Relaxed point defects in MgZr3N4 (I4/mmm)

Each is one defect in a periodic cell, named by the atoms that it adds and removes. Nearby atoms may have rearranged, and its site needn't be the most stable one. Unless it was free, the lattice is the bulk crystal's, which may come from another functional.

As in place of one Zr atom (AsMg10N40Zr29), relaxed in r2SCAN:
80
Lattice="-9.0592 4.5296 0 -4.5296 -9.0592 0 -9.0592 -4.5296 9.1025" pbc="T T T"
N -9.06 -6.794 0.009
Zr -6.792 -6.79 0.01
N -6.79 -4.523 0.001
Zr -2.262 -2.262 0.006
Mg -4.533 -0.005 0.029
N -2.256 0.003 0.023
N -9.059 2.269 0.013
Zr -6.802 2.257 0.001
N -13.575 -4.516 2.246
Zr -11.313 -4.525 2.221
N -9.066 -4.531 2.247
N -4.523 -4.537 2.241
Zr -13.582 -2.254 2.219
N -9.06 0.003 2.25
Zr -6.794 -9.057 2.302
Zr -13.584 -6.794 2.3
N -11.331 -6.788 2.32
Zr -9.064 -6.791 2.274
N -6.785 -6.797 2.33
Zr -6.788 -4.535 2.285
N -11.32 -2.264 2.298
Zr -9.053 -2.276 2.261
N -6.795 -2.269 2.302
Zr -4.529 -2.268 2.275
Zr -11.322 0.005 2.284
Zr -6.807 0 2.272
N -4.525 0.002 2.254
N -11.317 2.27 2.328
Zr -9.101 -9.067 4.549
N -11.378 -4.476 4.55
As -13.364 -4.301 4.544
N -13.537 -2.32 4.55
N -11.332 -9.083 4.552
N -13.574 -6.928 4.553
Mg -11.366 -6.785 4.553
N -9.095 -6.781 4.555
Mg -15.798 -6.744 4.553
N -15.991 -4.517 4.556
Zr -9.021 -4.536 4.555
N -6.797 -4.544 4.552
Mg -15.85 -2.312 4.553
N -9.056 -2.287 4.551
Mg -6.8 -2.268 4.553
N -4.545 -2.284 4.551
Mg -11.294 -2.242 4.552
Zr -13.585 0.037 4.552
N -11.334 -0.015 4.552
Zr -9.059 -0.031 4.553
Zr -13.589 -11.336 6.845
N -11.321 -11.326 6.793
Zr -15.851 -9.062 6.817
Zr -11.335 -9.061 6.83
Zr -18.117 -6.795 6.824
N -15.848 -6.787 6.784
Zr -13.582 -6.789 6.805
N -11.33 -6.789 6.79
Zr -9.068 -6.792 6.831
N -18.113 -4.526 6.849
Zr -15.853 -4.523 6.798
N -15.845 -2.273 6.781
N -11.324 -2.263 6.799
Zr -15.846 -0.009 6.823
N -18.112 -9.068 6.861
N -13.589 -9.054 6.853
N -13.579 -4.518 6.875
Zr -11.319 -4.521 6.89
N -9.066 -4.533 6.858
Zr -13.579 -2.26 6.891
N -13.58 -11.321 9.1
N -20.379 -9.056 9.099
Mg -18.105 -9.053 9.1
Mg -13.588 -9.045 9.096
Zr -20.372 -6.786 9.094
N -18.113 -6.791 9.098
Zr -15.844 -6.79 9.099
N -13.586 -6.788 9.095
N -20.378 -4.528 9.101
Mg -18.116 -4.526 9.1
N -15.851 -4.533 9.09
Mg -18.112 -0.007 9.09

As in place of one N atom (AsMg10N39Zr30), relaxed in r2SCAN:
80
Lattice="-9.0592 4.5296 0 -4.5296 -9.0592 0 -9.0592 -4.5296 9.1025" pbc="T T T"
Zr -7 -6.803 0.004
As -4.53 -6.794 0
N -11.281 -4.548 0
Mg -9.059 -4.53 0
N -6.838 -4.511 0
Mg -4.528 -4.363 0
N -4.519 -2.253 0.001
Zr -2.265 -2.265 0
N -6.794 0 0
Mg -4.553 -0.031 0.002
N -2.312 -0.027 0.003
Zr -6.797 2.264 0.003
N -4.601 2.253 0.013
Mg -9.061 4.363 0
N -9.06 -4.534 2.235
N -9.052 0.006 2.233
N -4.536 -0.002 2.249
Zr -6.798 -9.047 2.284
Zr -13.584 -6.797 2.287
N -11.338 -6.79 2.32
Zr -9.089 -6.8 2.296
N -6.821 -6.796 2.348
N -13.593 -4.554 2.287
Zr -11.326 -4.516 2.276
Zr -6.792 -4.543 2.275
N -4.527 -4.505 2.286
N -11.303 -2.264 2.34
Zr -9.03 -2.262 2.277
N -6.777 -2.268 2.313
Zr -4.53 -2.261 2.289
Zr -11.322 -0.013 2.277
Zr -6.792 0.002 2.28
N -11.323 2.265 2.305
Zr -13.594 -2.266 2.479
N -11.322 -9.056 4.545
N -18.108 -6.789 4.545
Mg -15.853 -6.796 4.546
Zr -9.06 -4.55 4.529
N -9.049 -2.266 4.479
Mg -6.766 -2.266 4.531
N -11.322 0.004 4.55
Zr -9.058 0.021 4.53
Zr -9.059 -9.059 4.551
N -13.589 -6.794 4.551
Mg -11.325 -6.793 4.557
N -9.07 -6.8 4.558
Mg -6.823 -6.793 4.572
Zr -13.59 -4.551 4.573
N -15.856 -4.533 4.557
N -11.326 -4.533 4.553
N -6.794 -4.53 4.551
N -13.599 -2.264 4.624
Mg -11.324 -2.265 4.551
Zr -13.588 0.021 4.573
Zr -9.054 -2.264 6.623
N -11.298 -11.323 6.755
Zr -15.852 -9.073 6.827
Zr -11.32 -9.072 6.818
N -13.585 -9.035 6.816
Zr -18.088 -6.789 6.807
N -15.84 -6.799 6.783
Zr -13.593 -6.792 6.816
N -11.325 -6.794 6.797
Zr -9.059 -6.798 6.814
N -9.062 -4.554 6.816
Zr -15.856 -4.531 6.823
Zr -11.326 -4.517 6.825
N -15.871 -2.261 6.79
Zr -13.618 -2.267 6.825
N -11.345 -2.266 6.762
Zr -15.856 0.014 6.827
N -18.118 -9.055 6.868
N -18.112 -4.528 6.853
N -13.597 -4.535 6.869
Zr -20.177 -6.786 9.099
N -18.047 -6.782 9.089
Zr -15.851 -6.794 9.1
N -20.336 -4.503 9.1
Mg -18.095 -4.499 9.101
N -18.129 -2.276 9.101

Fe in place of one Mg atom (FeMg9N40Zr30, net moment 3.9 μB), relaxed in r2SCAN:
80
Lattice="-9.0592 4.5296 0 -4.5296 -9.0592 0 -9.0592 -4.5296 9.1025" pbc="T T T"
Zr -6.766 -6.819 0
N -4.53 -6.741 0
N -11.27 -4.529 0.001
Mg -9.044 -4.536 0
N -6.797 -4.529 0
Mg -4.523 -4.515 0
N -2.265 -4.53 0
Zr -11.349 -2.292 0
N -9.059 -2.263 0
Zr -6.794 -2.265 0
N -4.53 -2.267 0
Zr -2.239 -2.238 0
Mg -9.066 -0.015 0
N -6.791 0 0
Mg -4.545 0.006 0
N -2.319 0 -0.001
Fe 0 0 0
N -9.059 2.212 0
Zr -6.822 2.289 0
N -4.53 2.265 0
N -4.528 -4.53 2.249
N -9.061 0 2.249
N -4.529 0.002 2.249
Zr -6.792 -9.059 2.27
N -11.324 -6.791 2.305
Zr -9.059 -6.796 2.266
N -6.794 -6.797 2.304
N -13.588 -4.529 2.252
Zr -11.327 -4.53 2.269
N -9.06 -4.531 2.253
Zr -6.792 -4.528 2.274
Zr -13.589 -2.268 2.263
N -11.327 -2.266 2.304
Zr -9.058 -2.266 2.268
N -6.794 -2.265 2.308
Zr -4.531 -2.264 2.269
Zr -11.324 0.001 2.273
Zr -6.796 -0.001 2.274
N -11.322 2.266 2.304
Zr -9.059 2.267 2.264
N -9.059 -6.795 4.55
N -11.325 -0.001 4.55
N -11.323 -9.059 4.553
Zr -9.059 -9.061 4.551
Mg -15.853 -6.794 4.551
N -13.588 -6.796 4.552
Mg -11.323 -6.793 4.551
Mg -6.794 -6.794 4.551
N -15.855 -4.529 4.551
Zr -13.59 -4.53 4.55
N -11.324 -4.53 4.551
Zr -9.058 -4.529 4.552
N -6.793 -4.53 4.552
N -13.589 -2.264 4.553
Mg -11.325 -2.267 4.551
N -9.06 -2.263 4.551
Mg -6.796 -2.265 4.552
N -4.53 -2.265 4.551
Zr -13.589 0.001 4.551
Zr -9.059 0 4.551
Zr -13.589 -11.326 6.839
N -11.327 -11.325 6.798
Zr -15.852 -9.059 6.828
Zr -11.324 -9.06 6.829
Zr -18.117 -6.795 6.834
N -15.854 -6.794 6.794
Zr -13.59 -6.793 6.834
N -11.321 -6.793 6.798
Zr -9.059 -6.792 6.839
Zr -15.856 -4.531 6.829
N -13.588 -4.528 6.849
Zr -11.321 -4.53 6.833
N -15.854 -2.262 6.798
Zr -13.589 -2.264 6.837
N -11.324 -2.268 6.798
Zr -15.856 0 6.833
N -18.119 -9.061 6.853
N -13.587 -9.059 6.853
N -18.12 -4.529 6.853
N -9.06 -4.53 6.851

Fe in place of one Zr atom (FeMg10N40Zr29, net moment 3.4 μB), relaxed in r2SCAN:
80
Lattice="-9.0592 4.5296 0 -4.5296 -9.0592 0 -9.0592 -4.5296 9.1025" pbc="T T T"
Zr -6.792 -6.8 0.001
N -4.53 -6.791 0.009
N -11.319 -4.533 0.008
Mg -9.06 -4.54 0
N -6.791 -4.533 -0.001
Mg -4.526 -4.528 0.001
Zr -11.326 -2.266 0.001
N -9.056 -2.263 0.001
Zr -6.786 -2.26 0.001
Zr -2.261 -2.256 0.001
N -11.321 0.006 0.003
Mg -9.052 0.014 0.002
Mg -4.518 0.006 0.012
N -2.261 0.002 0.001
N -9.057 2.265 0.006
Zr -6.791 2.266 0.001
N -13.586 -4.529 2.208
Zr -6.753 -9.058 2.322
Zr -13.584 -6.753 2.313
N -11.324 -6.788 2.313
Zr -9.057 -6.792 2.278
N -6.788 -6.798 2.312
Zr -11.359 -4.524 2.313
N -9.062 -4.531 2.261
Zr -6.778 -4.523 2.268
N -4.524 -4.533 2.261
Zr -13.586 -2.302 2.311
N -11.325 -2.267 2.32
Zr -9.054 -2.279 2.261
N -6.791 -2.263 2.308
Zr -4.527 -2.25 2.264
Zr -11.32 0 2.28
N -9.059 0.008 2.261
Zr -6.805 -0.003 2.272
N -4.519 0.005 2.261
N -11.316 2.271 2.312
N -11.317 -9.061 4.553
Zr -9.069 -9.05 4.551
Mg -15.827 -6.767 4.552
N -13.585 -6.842 4.551
Mg -11.349 -6.769 4.551
N -9.057 -6.793 4.552
N -15.895 -4.527 4.553
Fe -13.587 -4.531 4.553
N -11.276 -4.528 4.553
Zr -9.043 -4.534 4.554
N -6.796 -4.525 4.552
Mg -15.822 -2.286 4.553
Mg -11.345 -2.289 4.552
N -9.053 -2.259 4.552
Mg -6.791 -2.263 4.552
N -13.587 -2.213 4.554
Zr -13.58 0.014 4.552
N -11.321 0.002 4.552
Zr -9.062 -0.01 4.553
N -13.589 2.263 4.553
Zr -13.584 -11.335 6.841
N -11.322 -11.323 6.797
N -18.112 -9.064 6.843
Zr -15.851 -9.055 6.825
N -13.589 -9.053 6.844
Zr -11.334 -9.062 6.836
Zr -18.118 -6.777 6.844
N -15.847 -6.789 6.786
Zr -13.585 -6.755 6.793
N -11.324 -6.787 6.793
Zr -9.055 -6.794 6.827
N -18.109 -4.525 6.844
Zr -15.813 -4.532 6.79
Zr -11.359 -4.527 6.784
N -9.063 -4.531 6.843
N -15.847 -2.267 6.792
Zr -13.588 -2.303 6.791
N -11.326 -2.268 6.792
Zr -15.836 0.007 6.834
N -13.586 -4.528 6.896
N -18.114 -11.32 9.098
N -13.583 -6.794 9.096
N -15.852 -4.523 9.097
Mg -9.065 -4.532 9.093

Fe in place of one N atom (FeMg10N39Zr30), relaxed in r2SCAN:
80
Lattice="-9.0592 4.5296 0 -4.5296 -9.0592 0 -9.0592 -4.5296 9.1025" pbc="T T T"
N -9.06 -6.793 0.007
N -6.8 -4.528 0.002
N -9.057 -2.26 0.001
Zr -6.798 -2.269 0
N -4.531 -2.271 0.007
N -11.323 -0.002 0.002
N -6.791 -0.003 0.007
Zr -6.861 -9.056 2.271
N -11.304 -6.826 2.302
Zr -9.059 -6.794 2.274
N -6.815 -6.762 2.304
Fe -13.592 -4.529 2.26
Zr -11.259 -4.531 2.274
N -9.032 -4.528 2.257
Zr -6.793 -4.523 2.273
N -4.53 -4.503 2.257
Zr -9.054 -2.268 2.271
N -6.794 -2.264 2.312
Zr -4.535 -2.264 2.268
Zr -13.585 -2.2 2.269
N -11.293 -2.243 2.299
Zr -11.323 0.001 2.279
N -9.059 -0.026 2.258
Zr -6.798 -0.007 2.274
N -4.557 -0.001 2.258
N -11.356 2.241 2.304
Zr -9.062 2.2 2.27
Mg -15.848 -6.783 4.55
Mg -11.336 -6.787 4.548
Mg -15.843 -2.272 4.548
Mg -11.331 -2.276 4.548
N -9.055 -2.266 4.55
N -9.063 -11.322 4.557
Zr -13.593 -9.063 4.56
N -11.325 -9.063 4.558
Zr -9.066 -9.058 4.559
N -13.588 -6.835 4.605
N -9.059 -6.797 4.551
N -15.896 -4.531 4.605
Zr -13.592 -4.53 4.575
N -11.283 -4.529 4.598
Zr -9.053 -4.534 4.564
N -6.791 -4.525 4.55
Mg -6.793 -2.266 4.554
N -13.589 -2.223 4.606
Zr -13.58 0.005 4.56
N -11.324 0 4.556
Zr -13.588 -11.308 6.827
N -11.323 -11.323 6.798
N -18.107 -9.056 6.846
Zr -15.854 -9.058 6.829
N -13.588 -9.051 6.848
Zr -11.325 -9.059 6.829
Zr -18.116 -6.793 6.837
N -15.855 -6.795 6.799
Zr -13.591 -6.809 6.849
N -11.326 -6.797 6.803
Zr -9.061 -6.81 6.825
N -18.122 -4.542 6.845
Zr -15.865 -4.531 6.846
N -13.601 -4.53 6.845
Zr -11.329 -4.529 6.84
N -9.055 -4.529 6.836
N -15.853 -2.265 6.802
Zr -13.588 -2.252 6.847
N -11.322 -2.263 6.802
Zr -15.834 -0.001 6.824
Mg -9.053 -4.529 8.956
Zr -15.842 -11.328 9.1
N -13.589 -11.257 9.059
N -20.319 -9.055 9.058
Mg -18.108 -9.06 9.094
Mg -13.585 -9.052 9.094
Zr -20.388 -6.801 9.095
Zr -11.313 -6.787 9.101
Mg -18.125 -4.54 9.094
Mg -13.6 -4.527 9.098
N -11.392 -4.532 9.062
N -18.115 -2.332 9.059
Zr -15.865 -2.256 9.099

Cr in place of one Mg atom (CrMg9N40Zr30, net moment 2.7 μB), relaxed in r2SCAN:
80
Lattice="-9.0592 4.5296 0 -4.5296 -9.0592 0 -9.0592 -4.5296 9.1025" pbc="T T T"
N -4.526 -6.858 0.002
N -9.056 -6.793 0.001
Zr -6.794 -6.791 0.001
Cr -13.585 -4.528 0.001
N -11.386 -4.529 0.003
Mg -9.041 -4.528 0.003
N -6.783 -4.533 0.002
Mg -4.528 -4.513 0.001
Zr -11.317 -2.261 0.002
N -9.06 -2.273 0.003
Zr -6.791 -2.262 0.001
N -4.523 -2.253 -0.001
Zr -2.265 -2.263 0
N -11.321 0.001 0.001
Mg -9.056 -0.013 0.001
N -6.8 0.007 0
Mg -4.541 0.002 0
N -2.198 0.003 -0.001
N -9.056 2.331 0
Zr -6.789 2.263 0.001
N -13.587 -4.528 2.176
N -9.059 -4.528 2.242
N -4.526 -4.532 2.233
N -9.056 0.007 2.234
N -4.522 0.001 2.233
Zr -6.792 -9.058 2.286
Zr -13.587 -6.794 2.281
N -11.323 -6.79 2.309
Zr -9.057 -6.793 2.281
N -6.789 -6.794 2.309
Zr -11.319 -4.527 2.292
Zr -6.791 -4.526 2.286
Zr -13.585 -2.264 2.282
N -11.323 -2.265 2.31
Zr -9.056 -2.264 2.282
N -6.792 -2.263 2.313
Zr -4.526 -2.263 2.277
Zr -11.322 0.003 2.281
Zr -6.79 0.001 2.281
N -11.318 2.269 2.31
N -13.585 -6.793 4.55
N -15.852 -4.528 4.55
Zr -13.584 -4.528 4.548
Zr -13.586 -9.058 4.552
N -11.321 -9.058 4.553
Zr -9.055 -9.058 4.552
N -18.116 -6.793 4.553
Mg -15.852 -6.794 4.553
Mg -11.321 -6.796 4.552
N -9.056 -6.793 4.554
N -11.321 -4.528 4.552
Zr -9.057 -4.527 4.557
N -6.79 -4.528 4.555
Mg -15.851 -2.263 4.552
N -13.586 -2.263 4.551
Mg -11.321 -2.26 4.553
N -9.056 -2.263 4.555
Mg -6.79 -2.261 4.552
Zr -13.587 0.002 4.553
N -11.32 0.001 4.552
N -11.323 -11.325 6.797
Zr -15.851 -9.057 6.823
Zr -11.321 -9.058 6.824
Zr -18.115 -6.793 6.828
N -15.851 -6.793 6.792
Zr -13.585 -6.791 6.823
N -11.319 -6.791 6.793
Zr -9.057 -6.792 6.823
Zr -15.851 -4.529 6.819
Zr -11.322 -4.529 6.813
N -15.853 -2.261 6.795
Zr -13.586 -2.263 6.823
N -11.319 -2.264 6.796
Zr -9.055 -2.262 6.823
Zr -15.85 0.001 6.818
N -18.12 -9.057 6.872
N -13.586 -9.062 6.871
N -18.116 -4.523 6.871
N -13.582 -4.528 6.862
N -9.056 -4.528 6.929

Cr in place of one Zr atom (CrMg10N40Zr29, net moment 2.4 μB), relaxed in r2SCAN:
80
Lattice="-9.0592 4.5296 0 -4.5296 -9.0592 0 -9.0592 -4.5296 9.1025" pbc="T T T"
Zr -6.795 -6.8 0
N -4.531 -6.807 0.012
N -11.334 -4.531 0.013
N -6.794 -4.531 -0.001
Mg -4.53 -4.53 0
N -2.266 -4.528 0.001
Zr -11.328 -2.267 0.002
N -9.059 -2.265 0
Zr -2.264 -2.259 0
Mg -9.058 0.004 0.001
Mg -4.527 0.001 0.015
N -2.265 0 0
N -9.059 2.276 0.011
Zr -6.794 2.265 0
N -4.527 -4.539 2.249
N -9.061 0.011 2.249
Zr -6.782 -9.061 2.303
Zr -13.587 -6.78 2.294
N -11.327 -6.791 2.313
Zr -9.059 -6.795 2.275
N -6.792 -6.798 2.313
N -13.59 -4.53 2.345
Zr -11.338 -4.529 2.301
N -9.071 -4.533 2.25
Zr -6.791 -4.529 2.28
Zr -13.592 -2.28 2.295
N -11.327 -2.267 2.312
Zr -9.059 -2.269 2.271
N -6.795 -2.265 2.308
Zr -4.528 -2.261 2.272
Zr -11.325 0.001 2.285
Zr -6.797 0.001 2.282
N -4.518 0.002 2.252
N -11.321 2.267 2.312
Zr -9.074 -9.06 4.55
N -11.317 -9.06 4.551
Mg -15.824 -6.768 4.552
N -13.588 -6.753 4.551
Mg -11.351 -6.764 4.551
N -9.059 -6.794 4.551
N -15.808 -4.531 4.551
Cr -13.589 -4.53 4.551
N -11.37 -4.529 4.551
Zr -9.044 -4.529 4.553
N -6.802 -4.529 4.551
Mg -15.827 -2.295 4.551
N -13.59 -2.306 4.551
Mg -11.354 -2.291 4.551
N -9.058 -2.257 4.551
Mg -6.794 -2.265 4.551
Zr -13.592 0.011 4.551
N -11.324 0 4.551
Zr -9.056 -0.011 4.551
N -13.59 2.257 4.551
N -11.324 -11.324 6.794
Zr -15.853 -9.061 6.818
Zr -11.327 -9.059 6.823
Zr -18.119 -6.79 6.832
N -15.851 -6.792 6.791
Zr -13.586 -6.779 6.808
N -11.327 -6.791 6.79
Zr -9.06 -6.793 6.827
Zr -15.84 -4.53 6.802
N -13.588 -4.53 6.757
Zr -11.336 -4.528 6.8
N -15.851 -2.268 6.79
Zr -13.591 -2.279 6.808
N -11.327 -2.267 6.79
Zr -9.061 -2.269 6.831
Zr -15.851 -0.001 6.821
N -18.117 -9.07 6.853
N -13.592 -9.049 6.853
N -18.107 -4.527 6.852
N -9.071 -4.532 6.85
Mg -18.119 -9.063 9.102
Zr -15.849 -6.792 9.101
N -13.588 -6.782 9.091
N -15.843 -4.528 9.09
Mg -9.062 -4.531 9.088
N -13.589 -2.276 9.091

Cr in place of one N atom (CrMg10N39Zr30, net moment 2.2 μB), relaxed in r2SCAN:
80
Lattice="-9.0592 4.5296 0 -4.5296 -9.0592 0 -9.0592 -4.5296 9.1025" pbc="T T T"
N -4.522 -6.908 0.044
N -9.038 -6.82 0.018
Zr -6.75 -6.839 0.05
Mg -9.043 -4.543 0.002
N -6.768 -4.542 0.02
Mg -4.518 -4.508 0.018
Zr -11.35 -2.301 0.032
N -9.057 -2.272 0.015
Zr -6.791 -2.263 0.011
N -4.523 -2.246 0.015
Zr -2.237 -2.23 0.028
N -11.333 -0.008 0.021
Mg -9.067 -0.011 0
N -6.797 -0.012 0.011
Mg -4.539 -0.005 0.013
N -2.169 -0.008 0.033
Zr -6.785 2.243 0.003
Cr -13.898 -4.199 1.604
N -9.05 -4.519 2.234
N -11.325 -6.803 2.309
Zr -9.073 -6.791 2.281
Zr -11.301 -4.537 2.286
Zr -6.799 -4.528 2.287
N -4.531 -4.458 2.262
Zr -9.066 -2.26 2.277
N -6.809 -2.258 2.32
Zr -4.549 -2.263 2.292
N -11.278 -2.217 2.339
Zr -11.306 0.031 2.294
N -9.067 -0.008 2.254
Zr -6.819 0.008 2.294
N -4.602 0.003 2.261
N -11.372 2.243 2.347
Zr -9.07 2.242 2.284
Zr -6.969 -9.094 2.421
N -6.842 -6.741 2.352
Zr -13.528 -2.086 2.429
Mg -11.347 -6.789 4.543
N -9.077 -6.797 4.546
Zr -13.594 -4.523 4.532
Zr -9.066 -4.533 4.536
N -6.79 -4.52 4.548
N -11.344 -9.063 4.571
Zr -9.113 -9.078 4.585
Zr -13.589 -9.047 4.574
N -18.132 -6.787 4.577
Mg -15.844 -6.797 4.584
N -13.59 -6.794 4.57
N -15.889 -4.536 4.611
N -11.32 -4.527 4.557
Mg -15.853 -2.264 4.558
Mg -11.306 -2.259 4.569
N -9.056 -2.265 4.563
Mg -6.806 -2.264 4.558
N -13.573 -2.231 4.617
Zr -13.564 0.045 4.592
N -11.314 0.013 4.582
N -9.042 -4.546 6.717
N -11.322 -11.334 6.813
Zr -9.067 -6.861 6.77
N -15.847 -6.802 6.821
Zr -13.571 -6.795 6.842
N -11.32 -6.804 6.804
Zr -15.843 -4.536 6.833
Zr -11.332 -4.536 6.797
N -15.842 -2.278 6.787
Zr -13.568 -2.277 6.846
N -11.303 -2.275 6.826
Zr -9.046 -2.26 6.814
Zr -15.785 -0.013 6.771
N -18.089 -9.065 6.882
Zr -15.842 -9.072 6.851
N -13.588 -9.068 6.893
Zr -11.333 -9.071 6.852
Zr -18.123 -6.792 6.853
N -18.116 -4.551 6.876
N -13.582 -4.537 6.867
Mg -8.863 -4.738 8.634
N -20.339 -9.085 9.049
N -18.099 -2.313 9.048

Sc in place of one Mg atom (Mg9N40ScZr30), relaxed in r2SCAN:
80
Lattice="-9.0592 4.5296 0 -4.5296 -9.0592 0 -9.0592 -4.5296 9.1025" pbc="T T T"
Zr -6.809 -6.778 0
N -4.53 -6.794 0.001
N -11.323 -4.529 0.002
Mg -9.059 -4.527 0.001
N -6.795 -4.532 0.001
Mg -4.532 -4.529 0
N -2.265 -4.53 0
N -9.061 -2.264 0.001
Zr -6.794 -2.265 0
Zr -2.281 -2.28 0
Zr -11.308 -2.25 0
Mg -9.057 0 0
N -6.794 0.003 -0.001
Mg -4.53 -0.002 -0.001
Sc 0 0 0
Zr -6.78 2.248 0
N -9.059 2.265 -0.001
N -4.53 2.265 0
N -13.589 -4.529 2.239
N -9.06 -4.531 2.244
N -4.529 -4.53 2.242
N -9.06 0 2.241
N -4.53 0.001 2.242
Zr -6.799 -9.061 2.288
Zr -13.588 -6.8 2.284
N -11.321 -6.796 2.31
Zr -9.059 -6.794 2.281
N -6.798 -6.793 2.31
Zr -11.318 -4.527 2.291
Zr -6.795 -4.523 2.28
Zr -13.591 -2.26 2.284
N -11.323 -2.262 2.31
Zr -9.054 -2.266 2.276
N -6.795 -2.264 2.316
Zr -4.535 -2.266 2.272
Zr -11.323 0.001 2.284
Zr -6.794 -0.006 2.278
N -11.326 2.262 2.309
N -9.059 -6.799 4.549
Zr -13.591 -4.532 4.542
N -11.323 -9.059 4.552
Zr -9.059 -9.063 4.551
Mg -15.856 -6.797 4.551
N -13.588 -6.799 4.552
Mg -11.324 -6.799 4.551
Mg -6.794 -6.794 4.551
N -15.857 -4.53 4.552
N -11.324 -4.53 4.551
Zr -9.057 -4.527 4.561
N -6.791 -4.529 4.55
N -13.59 -2.261 4.553
Mg -11.324 -2.26 4.551
N -9.06 -2.261 4.55
Mg -6.792 -2.263 4.551
N -4.53 -2.265 4.551
Zr -13.59 0.003 4.551
N -11.325 0 4.551
Zr -9.059 0 4.551
N -11.322 -11.321 6.794
Zr -15.854 -9.054 6.824
Zr -11.325 -9.06 6.818
Zr -18.113 -6.793 6.831
N -15.854 -6.795 6.787
Zr -13.594 -6.793 6.827
N -11.325 -6.797 6.792
Zr -9.057 -6.799 6.819
Zr -15.853 -4.536 6.822
Zr -11.33 -4.532 6.812
N -15.85 -2.266 6.793
Zr -13.589 -2.265 6.821
N -11.327 -2.263 6.793
Zr -9.06 -2.259 6.819
Zr -15.849 0.002 6.815
N -18.119 -9.06 6.86
N -13.588 -9.059 6.861
N -18.119 -4.529 6.86
N -13.589 -4.528 6.858
N -9.059 -4.53 6.863
N -13.587 -6.795 9.101
N -11.325 -4.53 9.101

Sc in place of one Zr atom (Mg10N40ScZr29), relaxed in r2SCAN:
80
Lattice="-9.0592 4.5296 0 -4.5296 -9.0592 0 -9.0592 -4.5296 9.1025" pbc="T T T"
Zr -6.796 -6.797 0
N -4.529 -6.798 0.003
Mg -13.589 -4.529 0.003
N -11.327 -4.529 0.004
Mg -9.058 -4.53 -0.001
N -6.795 -4.529 0
Mg -4.53 -4.53 0
N -2.264 -4.53 0
Zr -11.325 -2.265 0.001
N -9.059 -2.265 0
Zr -6.793 -2.264 -0.001
Zr -2.263 -2.263 0
Mg -9.06 0.001 0.001
N -2.265 0 0
N -9.06 2.268 0.003
Zr -6.794 2.265 0
N -9.065 -4.531 2.249
N -4.528 -4.533 2.246
N -9.061 0.004 2.246
N -4.525 0.001 2.249
Zr -6.794 -9.06 2.283
Zr -13.587 -6.792 2.28
N -11.325 -6.793 2.308
Zr -9.059 -6.796 2.272
N -6.793 -6.795 2.308
N -13.589 -4.529 2.277
Zr -11.326 -4.53 2.285
Zr -6.792 -4.53 2.283
Zr -13.59 -2.268 2.282
N -11.324 -2.266 2.305
Zr -9.059 -2.266 2.275
N -6.795 -2.265 2.305
Zr -4.528 -2.263 2.274
Zr -11.325 0.001 2.285
Zr -6.797 0.002 2.282
N -11.324 2.265 2.308
N -11.324 -9.062 4.551
Zr -9.068 -9.059 4.551
Mg -15.835 -6.775 4.551
N -13.588 -6.801 4.552
Mg -11.341 -6.774 4.551
N -9.059 -6.794 4.551
N -15.859 -4.53 4.552
Sc -13.589 -4.53 4.551
N -11.318 -4.529 4.551
Zr -9.051 -4.53 4.552
N -6.795 -4.527 4.552
Mg -15.837 -2.285 4.551
N -13.589 -2.258 4.55
Mg -11.343 -2.284 4.551
N -9.056 -2.266 4.552
Mg -6.794 -2.265 4.551
N -4.533 -2.263 4.551
Zr -13.59 0.004 4.551
N -11.324 0 4.551
Zr -9.058 -0.004 4.551
N -11.324 -11.324 6.797
Zr -15.853 -9.06 6.817
Zr -11.326 -9.059 6.82
Zr -18.119 -6.793 6.827
N -15.853 -6.794 6.797
Zr -13.588 -6.791 6.82
N -11.325 -6.794 6.795
Zr -9.06 -6.793 6.831
Zr -15.851 -4.529 6.817
N -13.589 -4.53 6.825
Zr -11.325 -4.529 6.819
N -15.853 -2.266 6.794
Zr -13.59 -2.267 6.822
N -11.324 -2.265 6.795
Zr -9.061 -2.266 6.828
Zr -15.851 -0.002 6.821
N -18.117 -9.063 6.857
N -13.591 -9.056 6.857
N -18.113 -4.528 6.854
N -9.064 -4.531 6.853
N -13.589 -6.791 9.1
N -15.851 -4.53 9.099
Mg -13.589 -4.53 9.1
N -13.588 -2.268 9.1
